Relaxed crystal structures

SrSnS2 (P21/m), relaxed in r2SCAN+rVV10:
{"group": "P2_1/m", "cell": {"a": 4.328, "b": 4.148, "c": 11.687, "beta": 92.85}, "sites": [["Sr", "2e", 0.7687, 0.25, 0.1282], ["Sn", "2e", 0.2805, 0.75, 0.3833], ["S", "2e", 0.2684, 0.75, 0.1315], ["S", "2e", 0.8993, 0.25, 0.3733]]}

CaSnS2 (P21/c), relaxed in r2SCAN+rVV10:
{"group": "P2_1/c", "cell": {"a": 5.8, "b": 11.497, "c": 5.788, "beta": 91.7}, "sites": [["Ca", "4e", 0.7405, 0.1245, 0.4971], ["Sn", "4e", 0.2508, 0.1249, 1.0022], ["S", "4e", 0.7022, 0.1324, -0.0019], ["S", "4e", 0.2444, 0.1217, 0.4644]]}

Tl2Sn2S3 (C2/c), relaxed in r2SCAN+rVV10:
{"group": "C2/c", "cell": {"a": 13.806, "b": 7.751, "c": 7.535, "beta": 108.79}, "sites": [["Tl", "8f", 0.1155, 0.184, -0.0332], ["Sn", "8f", 0.1258, 0.6488, 0.9933], ["S", "4e", 0, 0.1395, 0.25], ["S", "8f", 0.2408, 0.1032, 0.6764]]}

Na2Sn2S3 (C2/c), relaxed in r2SCAN+rVV10:
{"group": "C2/c", "cell": {"a": 13.51, "b": 7.721, "c": 7.116, "beta": 107.03}, "sites": [["Na", "8f", 0.127, 0.1116, 0.0073], ["Sn", "8f", 0.1309, 0.6102, 0.9374], ["S", "4e", 0, 0.1576, 0.25], ["S", "8f", 0.222, 0.1839, 0.7147]]}

SrSn3S4 (P21), relaxed in r2SCAN+rVV10:
{"group": "P2_1", "cell": {"a": 5.945, "b": 11.474, "c": 5.912, "beta": 92.4}, "sites": [["Sr", "2a", 0.5748, 0.123, 0.5818], ["Sn", "2a", 0.0611, 0.1538, 0.0791], ["Sn", "2a", 0.0523, 0.3954, 0.5867], ["Sn", "2a", 0.6293, 0.3983, 1.0499], ["S", "2a", 0.6193, 0.1761, 0.0834], ["S", "2a", 0.0801, 0.1741, 0.6359], ["S", "2a", 0.6185, 0.3884, 0.6074], ["S", "2a", 0.0843, 0.3793, 0.132]]}

SrSn3S4 (R3), relaxed in r2SCAN:
{"group": "R3", "cell": {"a": 8.379, "c": 10.765}, "sites": [["Sr", "3a", 0, 0, 0.96], ["Sn", "9b", 0.1746, 0.3358, 0.2937], ["S", "9b", 0.3348, 0.2315, 0.1245], ["S", "3a", 0, 0, 0.5302]]}

SrSn3S4 (R3), relaxed in r2SCAN+rVV10:
{"group": "R3", "cell": {"a": 8.233, "c": 10.797}, "sites": [["Sr", "3a", 0, 0, 0.96], ["Sn", "9b", 0.1684, 0.3308, 0.2969], ["S", "9b", 0.3339, 0.231, 0.1253], ["S", "3a", 0, 0, 0.5331]]}

SrSn3S4 (Cm), relaxed in r2SCAN:
{"group": "Cm", "cell": {"a": 8.556, "b": 8.417, "c": 6.019, "beta": 104.44}, "sites": [["Sr", "2a", 0, 0, 0], ["Sn", "2a", 0.4719, 0, 0.9367], ["Sn", "4b", 0.1743, 0.2797, 0.4583], ["S", "2a", 0.4598, 0, 0.5028], ["S", "2a", 0.8884, 0, 0.4745], ["S", "4b", 0.2581, 0.2278, 0.8923]]}

SrSn3S4 (Cm), relaxed in r2SCAN+rVV10:
{"group": "Cm", "cell": {"a": 8.43, "b": 8.381, "c": 5.969, "beta": 105.33}, "sites": [["Sr", "2a", 0, 0, 0], ["Sn", "2a", 0.4717, 0, 0.9327], ["Sn", "4b", 0.1688, 0.2794, 0.451], ["S", "2a", 0.4482, 0, 0.4915], ["S", "2a", 0.8867, 0, 0.4709], ["S", "4b", 0.2543, 0.2293, 0.8895]]}
